Relaxed structures: Pnma Pd3B(001) on Pm-3m HfRu(110)

1 cell of Pd3B(001) on 3 of HfRu(110), with [100] along [1-11]; the film is strained by +3.6% and +1.9% in the plane and −2.9% along its normal. The learned potential PET-MAD placed the film on the substrate, for up to three pairs of terminations. DFT then relaxed up to 6 Å on each side of the interface, with the rest of the substrate held and the rest of the film rigid, and the same atoms of each slab alone.

The interface (10 B, 18 Hf, 30 Pd and 18 Ru atoms), relaxed in r2SCAN+rVV10:
76
Lattice="3.2194 4.553 0 -6.4389 4.553 0 0 0 38.4" pbc="T T F"
Hf -3.214 2.275 7.42
Hf 0.005 2.275 7.42
Hf -3.214 6.828 7.42
Ru -4.824 4.545 7.644
Ru -1.604 4.545 7.644
Ru 1.615 4.545 7.644
Hf -6.435 4.551 9.712
Hf -3.216 4.551 9.712
Hf 0.004 4.551 9.712
Ru -1.609 2.274 9.761
Ru -4.829 6.827 9.761
Ru -1.609 6.827 9.761
Hf -3.219 2.276 12.046
Hf 0 2.276 12.046
Ru -4.829 4.553 12.046
Ru -1.61 4.553 12.046
Ru 1.61 4.553 12.046
Hf -3.219 6.829 12.046
Ru -1.607 2.276 14.3
Ru 1.609 2.281 14.302
Hf -6.434 4.555 14.32
Hf -3.219 4.554 14.322
Hf 0 4.555 14.325
Ru -1.608 6.83 14.301
Hf -3.196 2.301 16.611
Hf -0.007 2.26 16.613
Ru -4.824 4.554 16.581
Ru -1.606 4.553 16.584
Ru 1.62 4.562 16.581
Hf -3.226 6.835 16.59
Ru -4.811 6.821 18.711
Ru -1.604 6.87 18.7
Ru -1.638 2.284 18.826
Hf 0.042 4.532 18.868
Hf 0.031 0.045 19.021
Hf -3.199 4.608 19.038
B -1.451 7.603 20.604
Pd 0.095 2.73 20.95
Pd -3.452 7.065 21.024
Pd -1.115 5.49 21.066
Pd 1.685 5.033 21.295
Pd -2.706 3.163 21.388
Pd -5.018 4.86 21.538
B -2.941 5.221 22.122
B -0.635 1.978 22.754
Pd 1.493 2.555 23.297
Pd -0.845 4.056 23.321
Pd -1.914 6.965 23.259
Pd -0.147 0.252 23.864
Pd -2.441 1.778 23.854
Pd -3.537 4.649 24.015
B 1.001 4.272 24.426
B -1.453 7.548 25.197
Pd -0.101 2.632 25.549
Pd -1.239 5.444 25.637
Pd -3.522 7.059 25.628
Pd -2.86 3.165 26.267
Pd -5.136 4.76 26.28
Pd 1.514 4.924 26.343
B -3.074 5.27 26.711
B -0.567 1.988 27.483
Pd -1.94 6.878 27.911
Pd 1.487 2.478 27.952
Pd -0.787 4.085 27.955
Pd -0.146 0.202 28.607
Pd -2.393 1.789 28.599
Pd -3.562 4.58 28.665
B 0.997 4.199 29.179
B -1.511 7.485 29.874
Pd -0.074 2.683 30.245
Pd -1.225 5.417 30.385
Pd -3.557 7.061 30.383
B -3.188 5.112 30.799
Pd -2.856 3.106 30.932
Pd -5.188 4.748 30.937
Pd 1.537 4.964 30.963

The strained slab of Pnma Pd3B(001) alone (10 B and 30 Pd atoms), relaxed in r2SCAN+rVV10:
40
Lattice="3.2194 4.553 0 -6.4389 4.553 0 0 0 24" pbc="T T F"
Pd -0.061 2.697 7.015
Pd -1.233 5.38 7.02
Pd -3.578 7.038 7.018
B -1.57 7.392 7.126
Pd -2.828 3.139 7.581
Pd -5.16 4.788 7.58
Pd 1.532 4.947 7.726
B -3.099 5.23 8.056
B -0.604 1.927 8.79
Pd -1.942 6.866 9.269
Pd 1.482 2.485 9.354
Pd -0.778 4.081 9.357
Pd -0.11 0.211 9.989
Pd -2.387 1.82 9.986
Pd -3.543 4.607 10.025
B 1.046 4.263 10.466
B -1.454 7.56 11.209
Pd -0.096 2.645 11.615
Pd -1.248 5.439 11.677
Pd -3.522 7.037 11.674
Pd -2.857 3.166 12.326
Pd -5.133 4.76 12.339
Pd 1.518 4.924 12.402
B -3.07 5.271 12.771
B -0.564 1.988 13.542
Pd 1.49 2.479 14.012
Pd -0.784 4.086 14.014
Pd -1.937 6.879 13.97
Pd -0.142 0.203 14.667
Pd -2.389 1.79 14.658
Pd -3.559 4.58 14.724
B 1 4.2 15.238
B -1.507 7.486 15.934
Pd -0.07 2.684 16.305
Pd -1.222 5.418 16.445
Pd -3.554 7.061 16.442
B -3.185 5.113 16.858
Pd -2.852 3.106 16.991
Pd -5.185 4.748 16.997
Pd 1.54 4.964 17.023
